Relaxed surfaces of KFe4N4 (I4/m)

Miller indices refer to the conventional cell with roughly a = 8.1 Å, c = 3.3 Å. A slab's termination, or an adsorbate's site, needn't be the most stable one. Unless it was free, the lattice is the bulk crystal's, which may come from another functional.

A (100) slab (24 Fe, 6 K and 24 N atoms), relaxed in r2SCAN:
54
Lattice="6.58 0 0 -3.4905 8.0281 0 0 0 27.4987" pbc="T T F"
N -0.12 4.882 8.169
N 3.17 4.882 8.169
Fe -0.082 3.031 8.406
Fe 3.208 3.031 8.406
N 1.575 2.342 8.859
N 4.865 2.342 8.859
Fe -1.792 4.906 8.951
Fe 1.499 4.906 8.95
K -0.201 7.87 9.21
K 3.089 7.87 9.21
N -1.806 5.873 10.563
N 1.484 5.873 10.563
Fe 1.499 2.527 10.774
Fe 4.789 2.527 10.774
Fe -0.142 5.109 11.304
Fe 3.148 5.109 11.304
N -0.146 3.213 11.649
N 3.144 3.213 11.649
N 1.583 0.804 11.75
N 4.873 0.804 11.75
Fe -1.803 6.98 12.196
Fe 1.488 6.98 12.196
Fe -0.066 1.455 12.592
Fe 3.224 1.455 12.592
N -0.142 6.25 12.995
N 3.148 6.25 12.995
K 1.526 3.974 13.749
K 4.816 3.974 13.749
N -0.096 1.699 14.504
N 3.194 1.699 14.504
Fe -0.171 6.494 14.907
Fe 3.119 6.494 14.907
Fe 1.565 0.969 15.302
Fe 4.855 0.969 15.302
N -1.82 7.145 15.749
N 1.47 7.145 15.749
N -0.092 4.735 15.85
N 3.198 4.735 15.85
Fe -0.096 2.84 16.194
Fe 3.194 2.84 16.194
Fe -1.736 5.422 16.725
Fe 1.554 5.422 16.725
N 1.568 2.076 16.936
N 4.858 2.076 16.936
K 3.254 0.079 18.288
K 6.544 0.079 18.288
Fe 1.554 3.043 18.548
Fe 4.844 3.043 18.548
N -1.813 5.606 18.639
N 1.477 5.606 18.639
Fe -0.155 4.918 19.093
Fe 3.135 4.918 19.093
N -0.117 3.067 19.33
N 3.173 3.067 19.33

A (100) slab (24 Fe, 6 K and 24 N atoms), relaxed in r2SCAN:
54
Lattice="6.58 0 0 -3.4905 8.0281 0 0 0 27.7967" pbc="T T F"
K -0.27 8.018 7.435
N 3.122 2.963 8.308
Fe 3.032 4.839 8.463
N -1.874 5.762 8.605
N 1.446 5.764 8.616
Fe -0.255 4.943 8.795
Fe 1.569 2.361 9.019
Fe 4.785 2.384 9.034
N -0.161 3.158 9.252
N 1.636 0.724 9.898
N 4.81 0.774 9.957
Fe -1.877 6.854 10.143
Fe 1.483 6.877 10.138
Fe -0.051 0.844 10.903
Fe 3.21 0.698 11.027
N -0.169 6.656 11.167
N 3.121 6.753 11.199
K 4.785 3.924 11.648
K 1.485 3.957 11.63
N -0.061 1.695 12.642
N 3.239 1.695 12.673
Fe -0.217 6.567 13.06
Fe 3.072 6.583 13.074
Fe 1.592 1.038 13.516
Fe 4.889 1.043 13.533
N -0.136 4.741 13.861
N 3.144 4.745 13.858
N -1.856 7.178 13.938
N 1.425 7.182 13.935
Fe -0.109 2.852 14.264
Fe 3.187 2.857 14.28
Fe -1.783 5.34 14.722
Fe 1.506 5.356 14.736
N 1.54 2.2 15.124
N 4.84 2.2 15.155
K 3.083 7.999 16.148
K -0.196 7.966 16.167
N -1.833 5.17 16.597
N 1.457 5.267 16.63
Fe 1.569 3.197 16.769
Fe 4.83 3.051 16.893
Fe -0.195 5.047 17.658
Fe 3.165 5.069 17.653
N -0.031 3.121 17.839
N 3.143 3.171 17.899
N 4.94 0.737 18.545
Fe -0.006 1.511 18.763
Fe 3.211 1.534 18.778
Fe 1.543 6.98 19.002
N -0.158 6.159 19.181
N 3.163 6.161 19.192
Fe -1.743 7.084 19.334
N 1.657 0.932 19.488
K 1.558 3.905 20.361

A (310) slab (40 Fe, 10 K and 40 N atoms), relaxed in r2SCAN with the first 26 atoms held:
90
Lattice="6.58 0 0 1.6005 12.9159 0 0 0 27.8854" pbc="T T F"
N 3.059 6.283 12.117
N 6.349 6.283 12.117
N 3.031 9.553 12.499
N 6.321 9.553 12.499
N 1.422 0.747 12.851
N 4.712 0.747 12.851
N 1.394 4.017 13.233
N 4.684 4.017 13.233
Fe 3.065 0.218 13.745
Fe 6.355 0.218 13.745
Fe 3.026 4.992 13.677
Fe 6.316 4.992 13.677
K 1.363 7.731 13.943
K 4.653 7.731 13.943
Fe 1.351 2.327 14.141
Fe 4.641 2.327 14.141
Fe 2.99 10.47 14.208
Fe 6.28 10.47 14.208
N 4.622 11.445 14.652
N 7.912 11.445 14.652
N 2.994 1.799 15.035
N 6.284 1.799 15.035
N 2.985 5.908 15.386
N 6.275 5.908 15.386
N 2.957 9.178 15.769
N 6.247 9.178 15.769
Fe 1.469 2.092 8.044
Fe 4.759 2.092 8.044
N 3.07 2.961 8.126
N 6.36 2.961 8.125
N 3.109 6.594 8.355
N 6.399 6.594 8.355
N 1.466 0.267 8.496
N 4.756 0.267 8.496
K 3.087 9.934 8.499
K 6.376 9.934 8.499
Fe 3.19 4.708 8.87
Fe 6.48 4.708 8.87
Fe 1.421 6.792 9.173
Fe 4.711 6.792 9.173
Fe 4.752 12.788 9.217
Fe 8.042 12.787 9.217
N 1.457 4.822 9.898
N 4.747 4.822 9.898
N 1.441 8.414 10.253
N 4.731 8.414 10.253
N 4.671 11.671 10.741
N 7.961 11.671 10.742
K 3.041 2.488 11.19
K 6.331 2.488 11.19
Fe 3.084 7.937 11.184
Fe 6.374 7.937 11.184
Fe 1.384 9.94 11.548
Fe 4.674 9.939 11.548
Fe 2.992 12.196 11.642
Fe 6.282 12.196 11.642
Fe 1.422 5.34 11.727
Fe 4.712 5.34 11.727
Fe 3.024 3.265 16.243
Fe 6.314 3.265 16.243
Fe 1.304 10.122 16.159
Fe 4.594 10.122 16.159
Fe 1.341 5.522 16.337
Fe 4.631 5.522 16.337
K 1.374 0.057 16.695
K 4.664 0.057 16.695
Fe 2.932 7.525 16.701
Fe 6.222 7.525 16.701
N 1.345 3.79 17.144
N 4.635 3.79 17.144
N 1.285 7.048 17.632
N 4.575 7.047 17.633
N 4.559 10.639 17.987
N 7.849 10.64 17.987
Fe 1.264 2.674 18.669
Fe 4.554 2.674 18.669
Fe 1.305 8.67 18.712
Fe 4.595 8.67 18.712
Fe 2.825 10.754 19.016
Fe 6.116 10.754 19.016
N 2.95 2.279 19.389
N 6.24 2.279 19.389
K 2.929 5.528 19.386
K 6.219 5.528 19.386
N 2.906 8.867 19.531
N 6.196 8.867 19.531
Fe 2.946 0.453 19.841
Fe 6.236 0.454 19.842
N 2.946 12.501 19.76
N 6.236 12.5 19.76

A (120) slab (48 Fe, 12 K and 48 N atoms, net moment 1.9 μB), relaxed in r2SCAN with the first 46 atoms held:
108
Lattice="6.58 0 0 -0.3637 18.0807 0 0 0 26.587" pbc="T T F"
N 1.495 4.852 11.195
N 4.785 4.852 11.195
Fe 3.026 10.483 11.402
Fe 6.316 10.483 11.402
K 3.09 7.165 11.482
K 6.38 7.165 11.482
Fe 3.153 3.846 11.563
Fe 6.443 3.846 11.563
N 1.394 9.477 11.769
N 4.684 9.477 11.769
Fe 2.914 14.367 11.79
Fe 6.204 14.367 11.79
N 2.985 12.335 11.978
N 6.275 12.335 11.978
N 1.267 14.617 12.798
N 4.557 14.617 12.798
Fe 1.338 12.585 12.986
Fe 4.628 12.585 12.986
N 2.858 17.475 13.006
N 6.148 17.475 13.006
Fe 1.462 5.025 13.213
Fe 4.752 5.025 13.213
K 1.526 1.706 13.294
K 4.816 1.706 13.294
Fe 1.226 16.468 13.374
Fe 4.516 16.468 13.374
N 3.121 4.019 13.581
N 6.411 4.019 13.581
Fe 1.351 8.909 13.601
Fe 4.641 8.909 13.601
N 1.422 6.877 13.789
N 4.712 6.877 13.789
N 2.994 9.159 14.609
N 6.284 9.159 14.609
Fe 3.065 7.127 14.797
Fe 6.355 7.127 14.797
N 1.295 12.017 14.818
N 4.585 12.017 14.818
Fe 2.825 17.648 15.024
Fe 6.115 17.648 15.024
K 2.889 14.329 15.105
K 6.179 14.329 15.105
Fe 2.953 11.01 15.185
Fe 6.243 11.01 15.185
N 1.193 16.641 15.392
N 4.483 16.641 15.392
K 2.762 18.041 7.67
N 1.575 2.21 8.166
Fe 0.054 3.304 8.151
Fe 3 3.313 8.181
N 6.414 5.146 8.321
Fe 3.065 7.042 8.27
N 3.073 5.181 8.41
Fe 6.213 6.98 8.421
N 4.831 2.826 8.48
N 4.585 7.832 8.783
N 1.352 7.494 9.024
Fe 4.789 4.762 9.228
Fe 1.439 5.353 9.345
K 1.335 12.684 9.328
K 4.625 12.733 9.323
N 2.966 10.387 9.508
N 6.313 10.353 9.506
Fe 1.3 9.355 9.634
Fe 4.572 9.483 9.616
Fe 1.497 1.677 9.996
Fe 4.815 1.738 10.044
N 6.239 15.007 10.006
N 2.977 15.055 10.011
Fe 1.252 15.936 10.003
Fe 4.578 15.984 9.975
N 4.482 17.86 10.083
N 1.227 17.808 10.159
N 3.138 1.975 11.06
N 6.456 1.97 11.061
Fe 6.142 18.003 11.137
Fe 2.869 18.043 11.169
Fe 3.109 3.451 15.418
N 3.205 1.438 15.527
N 6.466 1.443 15.526
Fe 6.417 3.49 15.45
N 4.751 3.686 16.428
Fe 1.528 1.675 16.543
N 1.497 3.633 16.504
Fe 4.846 1.736 16.591
Fe 1.401 5.51 16.612
Fe 4.727 5.558 16.584
N 3.002 6.439 16.576
N 6.319 6.486 16.581
Fe 1.407 12.01 16.971
Fe 4.679 12.138 16.953
N 3.013 11.107 17.079
N 6.246 11.14 17.081
Fe 4.539 16.141 17.243
K 1.353 8.76 17.264
K 4.644 8.809 17.259
Fe 1.19 16.732 17.359
N 4.626 13.999 17.563
N 1.393 13.661 17.804
N 1.511 0.587 18.107
Fe -0.234 14.513 18.166
N 2.906 16.312 18.177
Fe 2.914 14.452 18.317
N 6.145 16.348 18.266
Fe 3.342 0.1 18.406
Fe 6.288 0.109 18.436
N 4.768 1.203 18.421
K 3.217 3.453 18.917

A (130) slab (40 Fe, 10 K and 40 N atoms), relaxed in r2SCAN with the first 26 atoms held:
90
Lattice="6.58 0 0 -1.9271 12.7519 0 0 0 27.269" pbc="T T F"
Fe -0.137 4.332 11.617
Fe 3.153 4.332 11.617
Fe -0.025 0.433 11.785
Fe 3.265 0.433 11.785
Fe 1.351 9.634 12.916
Fe 4.641 9.634 12.916
Fe 1.462 5.735 13.084
Fe 4.752 5.735 13.084
N 1.422 7.649 13.391
N 4.712 7.649 13.391
K 1.526 2.461 13.634
K 4.816 2.461 13.634
N -0.17 4.791 13.59
N 3.121 4.791 13.59
N 3.222 0.131 13.679
N 6.512 0.131 13.679
N -0.296 10.024 13.878
N 2.994 10.024 13.878
Fe -0.337 11.939 14.185
Fe 2.953 11.939 14.185
Fe -0.225 8.04 14.353
Fe 3.065 8.04 14.353
Fe -0.213 4.488 15.484
Fe 3.077 4.488 15.484
Fe 3.189 0.589 15.652
Fe 6.479 0.589 15.652
Fe -0.251 7.033 8.017
Fe 3.039 7.033 8.017
K 3.27 0.009 8.135
K 6.56 0.009 8.135
N -0.196 5.177 8.259
N 3.094 5.177 8.259
Fe -0.12 3.313 8.381
Fe 3.17 3.313 8.381
N 1.571 2.407 8.532
N 4.861 2.407 8.532
N 1.376 7.666 8.599
N 4.666 7.666 8.599
N -0.271 10.481 8.692
N 3.019 10.481 8.692
Fe 1.318 9.553 8.934
Fe 4.608 9.553 8.934
Fe 1.455 5.397 9.214
Fe 4.745 5.397 9.214
Fe 1.551 2.018 10.389
Fe 4.841 2.018 10.389
Fe -0.262 10.92 10.559
Fe 3.028 10.92 10.559
N 1.625 0.068 10.804
N 4.915 0.068 10.804
K -0.235 7.626 11.019
K 3.055 7.626 11.019
N 1.426 9.984 11.038
N 4.716 9.984 11.038
N 1.493 5.289 11.144
N 4.783 5.289 11.144
N -0.095 2.404 11.382
N 3.195 2.404 11.382
N -0.143 2.518 15.887
N 3.147 2.518 15.887
N -0.368 12.385 16.125
N 2.922 12.385 16.125
N -0.301 7.69 16.231
N 2.989 7.69 16.231
K 1.361 10.048 16.25
K 4.651 10.048 16.25
N 1.427 4.854 16.465
N 4.717 4.854 16.465
Fe 1.387 6.754 16.71
Fe 4.677 6.754 16.71
Fe 1.501 2.904 16.88
Fe 4.791 2.904 16.88
Fe -0.33 12.276 18.054
Fe 2.96 12.276 18.054
Fe -0.193 8.121 18.335
Fe 3.097 8.121 18.335
N 1.397 7.193 18.577
N 4.687 7.193 18.577
N 1.481 2.515 18.737
N 4.771 2.515 18.737
N -0.251 10.008 18.67
N 3.039 10.008 18.67
Fe -0.117 1.608 18.888
Fe 3.173 1.608 18.888
N 1.321 12.496 19.01
N 4.611 12.496 19.01
K -0.218 4.912 19.134
K 3.072 4.912 19.134
Fe 1.376 10.641 19.252
Fe 4.667 10.641 19.252
